Relaxed structures from a DFT study of the gas-phase ligand exchange In(CH3)3 + Al(CH3)2Cl → In(CH3)2Cl + Al(CH3)3

They can include metastable forms and fragments. Learned potentials proposed many of the starting structures.

An intermediate (1 Al, 5 C, 1 Cl, 15 H and 1 In atoms, singlet), relaxed in ωB97X-D3(BJ):
23
pbc="F F F"
In -0.623 -1.394 -0.576
C -2.207 -2.324 0.493
H -2.756 -1.558 1.058
H -2.908 -2.827 -0.191
H -1.816 -3.072 1.199
C 0.516 -0.38 1.275
H 1.061 -1.336 1.167
H -0.197 -0.49 2.104
H 1.33 0.273 1.649
C 0.798 -1.847 -2.092
H 0.621 -2.84 -2.531
H 0.731 -1.091 -2.887
H 1.817 -1.823 -1.677
Al 0.153 1.371 0.162
C 1.699 1.735 -0.977
H 1.525 2.618 -1.615
H 1.936 0.893 -1.649
H 2.606 1.941 -0.381
C -0.564 2.622 1.478
H -0.88 3.565 1.002
H 0.181 2.883 2.251
H -1.446 2.211 1.998
Cl -1.578 0.869 -1.259

The reactants' complex (1 Al, 5 C, 1 Cl, 15 H and 1 In atoms, singlet), relaxed in ωB97X-D3(BJ):
23
pbc="F F F"
In -0.499 -1.204 -0.2
C -2.508 -1.583 0.38
H -2.935 -0.664 0.806
H -3.115 -1.892 -0.485
H -2.555 -2.381 1.135
C 0.616 -0.164 1.67
H 0.126 -1.019 2.17
H 0.563 0.611 2.459
H 1.679 -0.41 1.531
C 1.126 -2.258 -1.086
H 1.418 -3.124 -0.473
H 0.859 -2.624 -2.089
H 1.993 -1.587 -1.179
Al 0.029 1.396 0.42
C 1.566 2.579 0.256
H 2.431 2.065 -0.198
H 1.89 2.962 1.238
H 1.337 3.455 -0.374
C -0.487 0.82 -1.514
H -1.314 0.266 -1.993
H 0.403 0.729 -2.154
H -0.843 1.864 -1.601
Cl -1.781 2.16 1.283
